Relaxed structures: Zn0.25Cd0.75Se/Cd0.1875Mg0.8125Se on Zn0.25Cd0.75Se(001)

Each layer is strained to the substrate's lattice, and an alloy is one quasirandom cell.

Bulk Cd0.1875Mg0.8125Se, strained in its (001) plane (3 Cd, 13 Mg and 16 Se atoms), relaxed in r2SCAN+rVV10:
32
Lattice="8.4825 0 0 0 8.4825 0 0 0 11.8348" pbc="T T T"
Mg 4.241 4.241 0.746
Cd 0.001 8.482 0.749
Mg 4.242 8.481 0.706
Mg 0 4.241 0.758
Se 2.188 0 2.249
Se 6.296 0 2.248
Se 2.127 4.241 2.211
Se 6.354 4.241 2.21
Mg 2.151 2.132 3.685
Mg 6.33 2.132 3.685
Mg 2.151 6.352 3.685
Mg 6.33 6.352 3.684
Se -0.001 2.118 5.079
Se -0.001 6.361 5.079
Se 4.241 2.127 5.195
Se 4.241 6.359 5.195
Mg 4.242 0.003 6.663
Cd 0 4.239 6.659
Mg 4.241 4.244 6.667
Cd 0 8.48 6.66
Se 2.169 0 8.181
Se 6.314 0 8.183
Se 2.17 4.241 8.175
Se 6.313 4.241 8.175
Mg 2.126 2.123 9.625
Mg 6.356 2.123 9.626
Mg 2.127 6.36 9.625
Mg 6.356 6.36 9.627
Se 4.241 2.127 11.102
Se 0.001 2.174 11.062
Se 0.001 6.307 11.062
Se 4.241 6.353 11.102

A superlattice of the two layers (21 Cd, 20 Mg, 48 Se and 7 Zn atoms), relaxed in r2SCAN:
96
Lattice="8.4825 0 0 0 8.4825 0 0 0 35.7296" pbc="T T T"
Cd 0.058 4.244 0.707
Cd 4.173 4.245 0.734
Zn 0.055 8.475 0.741
Cd 4.183 8.476 0.731
Se 6.469 8.467 2.088
Se 6.362 4.261 2.186
Se 2.014 8.473 2.288
Se 2.11 4.246 2.387
Zn 2.094 2.099 3.661
Cd 6.37 2.095 3.665
Zn 2.096 6.38 3.689
Cd 6.374 6.394 3.727
Se 0.108 2.12 5.104
Se 4.12 2.109 5.073
Se 4.108 6.367 5.128
Se 0.126 6.361 5.161
Cd 0.064 0.025 6.703
Cd 4.174 0.022 6.694
Cd 0.055 4.215 6.713
Cd 4.167 4.212 6.703
Se 6.361 0.003 8.183
Se 6.36 4.241 8.217
Se 2.12 0.111 8.352
Se 2.104 4.118 8.385
Zn 2.102 2.093 9.807
Cd 6.395 2.103 9.798
Cd 2.1 6.371 9.787
Cd 6.401 6.383 9.789
Se 4.127 2.112 11.196
Se 0.127 2.006 11.301
Se 4.242 6.366 11.307
Se 0.02 6.478 11.41
Zn 0.077 0.029 12.818
Cd 4.169 0.032 12.834
Cd 0.071 4.211 12.795
Cd 4.152 4.206 12.806
Se 6.479 0.037 14.152
Se 6.354 4.224 14.242
Se 2.008 0.013 14.396
Se 2.112 4.239 14.483
Cd 6.373 6.398 15.725
Zn 2.094 2.108 15.782
Cd 6.371 2.103 15.789
Zn 2.096 6.385 15.768
Se 4.121 2.104 17.205
Se 0.107 2.169 17.236
Se 0.097 6.319 17.207
Se 4.133 6.387 17.178
Mg 4.196 4.253 18.635
Mg 0.038 4.252 18.729
Cd 0.039 8.476 18.74
Mg 4.193 8.479 18.667
Se 6.331 4.246 20.1
Se 2.148 4.248 20.194
Se 6.281 8.482 20.168
Se 2.2 8.48 20.267
Mg 6.324 2.139 21.604
Mg 6.323 6.347 21.61
Mg 2.155 2.141 21.667
Mg 2.155 6.346 21.676
Se 8.465 2.123 23.029
Se 8.463 6.361 23.034
Se 4.258 2.127 23.146
Se 4.259 6.357 23.151
Mg 4.249 0.002 24.608
Cd 8.476 0.002 24.628
Mg 4.249 4.241 24.608
Cd 8.476 4.24 24.628
Se 2.182 0 26.143
Se 2.184 4.241 26.129
Se 6.299 4.241 26.141
Se 6.302 0 26.154
Mg 2.151 2.128 27.595
Mg 6.337 2.128 27.597
Mg 2.151 6.354 27.595
Mg 6.336 6.354 27.597
Se 0.001 2.183 28.999
Se 0.001 6.298 29
Se 4.247 2.136 29.099
Se 4.246 6.345 29.1
Mg 4.255 0 30.532
Cd 8.474 0 30.51
Mg 8.477 4.24 30.539
Mg 4.255 4.239 30.597
Se 2.169 0.001 32.016
Se 2.095 4.237 32.02
Se 6.32 0 32.056
Se 6.396 4.238 32.059
Mg 2.101 2.108 33.472
Mg 6.396 2.108 33.526
Mg 2.101 6.372 33.463
Mg 6.396 6.371 33.52
Se 4.223 2.124 34.891
Se 4.222 6.355 34.879
Se 0.035 2.002 35
Se 0.036 6.478 34.988
